Relaxed structures: P63/mmc K3As(0001) on Pm-3m BaSnO3(100)

3 cells of K3As(0001) on 5 of BaSnO3(100), with [11-20] along [011]; the film is strained by +1.3% and −2.5% in the plane and +0.2% along its normal. The learned potential PET-MAD placed the film on the substrate, for up to three pairs of terminations. DFT then relaxed up to 6 Å on each side of the interface, with the rest of the substrate held and the rest of the film rigid, and the same atoms of each slab alone.

The interface (15 As, 25 Ba, 45 K, 75 O and 25 Sn atoms), relaxed in r2SCAN+rVV10:
185
Lattice="4.1233 4.1233 0 -12.3698 8.2465 0 0 0 57.6" pbc="T T F"
O -2.065 2.06 6.864
O 2.059 2.06 6.864
O -6.188 6.183 6.864
O -2.065 6.183 6.864
O -6.188 10.307 6.864
Ba -4.122 4.122 6.988
Ba 0.001 4.122 6.988
Ba -12.368 8.245 6.988
Ba -8.245 8.245 6.988
Ba -4.122 8.245 6.988
Sn -2.063 2.059 8.903
O 0 2.06 8.924
Sn 2.061 2.059 8.903
O -2.061 4.122 8.925
O 2.062 4.122 8.925
O -8.246 6.183 8.924
Sn -6.186 6.183 8.903
O -4.123 6.183 8.924
Sn -2.063 6.183 8.903
O 0 6.183 8.924
O -10.308 8.245 8.925
O -6.184 8.245 8.925
O -2.061 8.245 8.925
O -8.247 10.306 8.924
Sn -6.186 10.306 8.903
O -2.063 2.062 10.974
O 2.061 2.062 10.974
Ba -4.126 4.12 11.003
Ba -0.003 4.12 11.003
Ba 4.121 4.12 11.003
O -6.186 6.185 10.974
O -2.063 6.185 10.974
Ba -8.249 8.244 11.003
Ba -4.126 8.244 11.003
O -6.186 10.309 10.974
Sn -2.062 2.062 13.037
O 0 2.062 13.037
Sn 2.062 2.062 13.037
O -6.185 4.123 13.037
O -2.062 4.123 13.037
O 2.062 4.123 13.037
O -8.247 6.185 13.037
Sn -6.185 6.185 13.037
O -4.123 6.185 13.037
Sn -2.062 6.185 13.037
O 0 6.185 13.037
O -10.308 8.246 13.037
O -6.185 8.246 13.037
O -8.246 10.308 13.037
Sn -6.185 10.308 13.037
Ba 0 0 15.099
O -2.062 2.062 15.099
O 2.062 2.062 15.099
Ba -4.123 4.123 15.099
Ba 0 4.123 15.099
O -6.185 6.185 15.099
O -2.062 6.185 15.099
Ba -8.246 8.246 15.099
Ba -4.123 8.246 15.099
O -6.185 10.308 15.099
Sn -2.062 2.062 17.16
O 0 2.062 17.16
Sn 2.062 2.062 17.16
O -6.185 4.123 17.16
O -2.062 4.123 17.16
O 2.062 4.123 17.16
O -8.247 6.185 17.16
Sn -6.185 6.185 17.16
O -4.123 6.185 17.16
Sn -2.062 6.185 17.16
O 0 6.185 17.16
O -10.308 8.246 17.16
O -6.185 8.246 17.16
O -8.246 10.308 17.16
Sn -6.185 10.308 17.16
Ba 0 0 19.222
O -2.062 2.062 19.222
O 2.062 2.062 19.222
Ba -4.123 4.123 19.222
Ba 0 4.123 19.222
O -6.185 6.185 19.222
O -2.062 6.185 19.222
Ba -8.246 8.246 19.222
Ba -4.123 8.246 19.222
O -6.185 10.308 19.222
Sn -2.071 6.193 21.246
Sn -10.296 10.302 21.238
Sn -2.067 2.063 21.3
O 0.002 2.054 21.305
O -6.186 4.129 21.28
O -2.056 4.12 21.287
O 2.063 4.125 21.282
O -8.249 6.194 21.336
Sn -6.181 6.183 21.321
O -4.128 6.177 21.276
O -0.001 6.186 21.281
O -10.313 8.243 21.285
O -6.184 8.248 21.324
O -8.238 10.317 21.262
Sn -6.186 10.309 21.31
Ba 0.006 0.006 23.292
Ba -4.138 4.136 23.325
Ba -0.016 4.129 23.323
O -2.063 6.18 23.263
O -10.253 10.316 23.254
O -2.073 2.044 23.404
O -6.159 6.171 23.425
Ba -8.183 8.188 23.396
Ba -4.159 8.284 23.419
O -6.245 10.335 23.418
Sn -2.07 6.193 25.241
Sn -10.301 10.313 25.211
O 0.038 2.09 25.375
O 2.052 4.077 25.425
O -2.058 4.157 25.388
O -8.242 6.191 25.43
O -4.067 6.186 25.425
O -0.053 6.159 25.402
O -2.043 8.195 25.412
O -10.295 8.3 25.423
O -6.175 8.258 25.442
Sn -2.087 2.052 25.523
Sn -6.185 10.327 25.54
Sn -6.149 6.152 25.605
O -8.302 10.31 25.578
K 0.013 0.129 27.001
K -4.014 4.077 27.11
K -0.101 4.117 27.171
K -8.103 8.14 27.206
K -4.215 8.341 27.375
As -2.151 1.952 28.513
As -5.921 5.898 28.53
K -9.781 10.378 28.642
As -6.38 10.771 28.765
K -1.569 6.733 29.922
K -7.284 7.969 30.381
K -0.076 0.836 30.501
K 0.692 4.264 31.942
K -4.806 5.638 31.942
K -10.304 7.013 31.942
As -0.207 1.039 33.655
K -2.512 3.345 33.654
As -1.581 6.537 33.655
As -7.079 7.911 33.655
K -3.887 8.842 33.654
K -9.385 10.217 33.654
K 0.691 4.264 35.366
K -4.807 5.639 35.366
K -10.305 7.013 35.366
K -0.229 1.061 37.039
K -1.604 6.559 37.039
K -7.101 7.934 37.039
K -2.524 3.356 38.75
As 0.669 4.288 38.751
As -4.829 5.663 38.751
As -10.327 7.037 38.751
K -3.898 8.854 38.75
K -9.396 10.228 38.75
K -0.23 1.061 40.463
K -1.604 6.559 40.463
K -7.102 7.934 40.463
K 0.692 4.264 42.136
K -4.806 5.638 42.136
K -10.304 7.013 42.136
As -0.207 1.039 43.849
K -2.512 3.345 43.848
As -1.581 6.537 43.849
As -7.079 7.911 43.849
K -3.887 8.842 43.848
K -9.385 10.217 43.848
K 0.691 4.264 45.56
K -4.807 5.639 45.56
K -10.305 7.013 45.56
K -0.241 1.078 47.245
K -1.615 6.575 47.245
K -7.113 7.95 47.245
K -2.547 3.385 48.989
As 0.634 4.321 48.993
As -4.864 5.696 48.993
As -10.362 7.07 48.993
K -3.921 8.883 48.989
K -9.419 10.257 48.989
K -0.202 1.039 50.77
K -1.577 6.537 50.77
K -7.074 7.911 50.77

The strained slab of P63/mmc K3As(0001) alone (15 As and 45 K atoms), relaxed in r2SCAN+rVV10:
60
Lattice="4.1233 4.1233 0 -12.3698 8.2465 0 0 0 38.4" pbc="T T F"
K -0.185 1.012 7.182
K -1.616 6.516 7.186
K -7.1 7.854 7.188
K -2.567 3.347 8.934
As 0.611 4.291 8.957
As -4.892 5.665 8.96
As -10.371 7.056 8.966
K -3.952 8.847 8.985
K -9.423 10.237 8.966
K -0.261 1.064 10.707
K -1.629 6.538 10.708
K -7.139 7.925 10.711
K 0.671 4.237 12.389
K -4.826 5.612 12.389
K -10.324 6.986 12.389
As -0.227 1.012 14.102
K -2.533 3.318 14.102
As -1.602 6.51 14.102
As -7.099 7.884 14.102
K -3.907 8.815 14.102
K -9.405 10.19 14.102
K 0.67 4.237 15.814
K -4.827 5.612 15.814
K -10.325 6.986 15.814
K -0.25 1.034 17.486
K -1.624 6.532 17.486
K -7.122 7.907 17.486
K -2.544 3.329 19.198
As 0.648 4.262 19.198
As -4.849 5.636 19.198
As -10.347 7.011 19.198
K -3.918 8.827 19.198
K -9.416 10.201 19.198
K -0.25 1.035 20.91
K -1.624 6.532 20.91
K -7.122 7.907 20.91
K 0.671 4.237 22.583
K -4.826 5.612 22.583
K -10.324 6.986 22.583
As -0.227 1.012 24.296
K -2.533 3.318 24.296
As -1.602 6.51 24.296
As -7.099 7.884 24.296
K -3.907 8.815 24.296
K -9.405 10.19 24.296
K 0.67 4.237 26.007
K -4.827 5.612 26.007
K -10.325 6.986 26.007
K -0.261 1.051 27.692
K -1.635 6.549 27.692
K -7.133 7.923 27.692
K -2.567 3.358 29.437
As 0.613 4.295 29.441
As -4.884 5.669 29.441
As -10.382 7.043 29.441
K -3.942 8.856 29.437
K -9.439 10.23 29.437
K -0.223 1.012 31.218
K -1.597 6.51 31.218
K -7.095 7.885 31.218

The interface (15 As, 25 Ba, 45 K, 75 O and 25 Sn atoms), relaxed in r2SCAN+rVV10:
185
Lattice="4.1233 4.1233 0 -12.3698 8.2465 0 0 0 60.48" pbc="T T F"
Sn -2.063 2.06 7.82
O -0.001 2.059 7.801
Sn 2.06 2.06 7.82
O -6.182 4.121 7.801
O -2.059 4.122 7.801
O 2.064 4.122 7.801
O -8.248 6.182 7.801
Sn -6.187 6.184 7.82
O -4.124 6.182 7.801
Sn -2.063 6.184 7.82
O -0.001 6.182 7.801
O -10.306 8.245 7.801
O -6.182 8.245 7.801
O -8.248 10.306 7.801
Sn -6.187 10.307 7.82
O -2.062 2.061 9.846
O 2.062 2.061 9.846
Ba -4.125 4.12 9.792
Ba -0.002 4.12 9.792
Ba 4.122 4.12 9.792
O -6.185 6.184 9.846
O -2.062 6.184 9.846
Ba -8.248 8.243 9.792
Ba -4.125 8.243 9.792
O -6.185 10.307 9.846
Sn -2.061 2.06 11.908
O 0.001 2.061 11.902
O -6.183 4.122 11.903
O -2.059 4.122 11.903
O 2.064 4.122 11.903
O -8.246 6.184 11.902
Sn -6.184 6.183 11.908
O -4.123 6.185 11.902
Sn -2.061 6.183 11.908
O 0.001 6.184 11.902
O -10.306 8.245 11.903
O -6.183 8.245 11.903
Sn -10.307 10.306 11.908
O -8.246 10.308 11.902
Sn -6.184 10.306 11.908
Ba 0 0 13.963
O -2.062 2.062 13.963
O 2.062 2.062 13.963
Ba -4.123 4.123 13.963
Ba 0 4.123 13.963
O -6.185 6.185 13.963
O -2.062 6.185 13.963
Ba -8.246 8.246 13.963
Ba -4.123 8.246 13.963
O -6.185 10.308 13.963
Sn -2.062 2.062 16.024
O 0 2.062 16.024
Sn 2.062 2.062 16.024
O -6.185 4.123 16.024
O -2.062 4.123 16.024
O 2.062 4.123 16.024
O -8.247 6.185 16.024
Sn -6.185 6.185 16.024
O -4.123 6.185 16.024
Sn -2.062 6.185 16.024
O 0 6.185 16.024
O -10.308 8.246 16.024
O -6.185 8.246 16.024
O -8.246 10.308 16.024
Sn -6.185 10.308 16.024
Ba 0 0 18.086
O -2.062 2.062 18.086
O 2.062 2.062 18.086
Ba -4.123 4.123 18.086
Ba 0 4.123 18.086
O -6.185 6.185 18.086
O -2.062 6.185 18.086
Ba -8.246 8.246 18.086
Ba -4.123 8.246 18.086
O -6.185 10.308 18.086
Sn -2.062 2.062 20.147
O 0 2.062 20.147
Sn 2.062 2.062 20.147
O -6.185 4.123 20.147
O -2.062 4.123 20.147
O 2.062 4.123 20.147
O -8.247 6.185 20.147
Sn -6.185 6.185 20.147
O -4.123 6.185 20.147
Sn -2.062 6.185 20.147
O 0 6.185 20.147
O -10.308 8.246 20.147
O -6.185 8.246 20.147
O -8.246 10.308 20.147
Sn -6.185 10.308 20.147
O -2.072 2.055 22.228
Ba -4.116 4.109 22.172
Ba -0.001 4.11 22.187
Ba 4.114 4.128 22.183
O -6.167 6.184 22.196
O -2.047 6.165 22.212
Ba -4.113 8.247 22.157
Ba -8.246 8.265 22.16
O -10.302 10.31 22.226
O -6.204 10.33 22.202
O -8.223 6.204 24.196
Sn -6.171 6.202 24.245
O -4.114 6.184 24.236
O -6.164 8.274 24.218
Sn -2.075 2.033 24.314
O -0.015 2.042 24.284
Sn 2.045 2.059 24.311
O -6.176 4.119 24.252
O -2.085 4.102 24.31
O 2.054 4.104 24.289
Sn -2.065 6.167 24.276
O -0.011 6.167 24.301
O -10.286 8.255 24.27
O -8.232 10.321 24.312
Sn -6.146 10.331 24.256
Ba -8.136 8.323 26.137
Ba -4.083 8.275 26.137
Ba -4.207 4.133 26.177
Ba -0.073 4.074 26.246
Ba -8.205 12.278 26.218
O -6.186 6.232 26.265
O -2.105 6.208 26.325
O -6.076 10.31 26.306
O -2.07 2.011 26.367
O 2.025 2.028 26.37
K -9.241 6.511 28.735
K -2.621 6.178 28.828
K -2.01 1.426 28.863
K 1.617 1.747 29.345
As -0.744 4.033 30.423
As -7.821 10.778 30.397
As -6.738 4.918 30.525
K -5.847 8.015 30.51
K -4.05 3.063 31.064
K 2.42 4.5 32.077
K -9.015 7.609 32.066
K -3.288 6.178 32.198
K -0.955 3.771 33.814
K -6.452 5.145 33.814
K -7.827 10.643 33.814
K 1.339 1.477 35.527
K -4.159 2.851 35.527
As 2.27 4.669 35.527
As -3.228 6.043 35.527
As -8.725 7.418 35.527
K -5.533 8.349 35.527
K -0.956 3.771 37.239
K -6.453 5.145 37.239
K -7.828 10.643 37.239
K 2.248 4.691 38.911
K -3.25 6.066 38.911
K -8.748 7.44 38.911
K 1.328 1.488 40.622
K -4.17 2.863 40.622
As -0.977 3.795 40.623
As -6.475 5.17 40.623
K -5.544 8.36 40.622
As -7.849 10.667 40.623
K 2.248 4.691 42.335
K -3.25 6.066 42.335
K -8.748 7.44 42.335
K -0.955 3.771 44.008
K -6.452 5.145 44.008
K -7.827 10.643 44.008
K 1.339 1.477 45.721
K -4.159 2.851 45.721
As 2.27 4.669 45.721
As -3.228 6.043 45.721
As -8.725 7.418 45.721
K -5.533 8.349 45.721
K -0.956 3.771 47.432
K -6.453 5.145 47.432
K -7.828 10.643 47.432
K 2.236 4.708 49.117
K -3.261 6.082 49.117
K -8.759 7.457 49.117
K 1.305 1.517 50.862
K -4.193 2.892 50.862
As -1.012 3.828 50.865
As -6.51 5.202 50.865
K -5.567 8.389 50.862
As -7.884 10.7 50.865
K 2.275 4.669 52.643
K -3.223 6.044 52.643
K -8.721 7.418 52.643
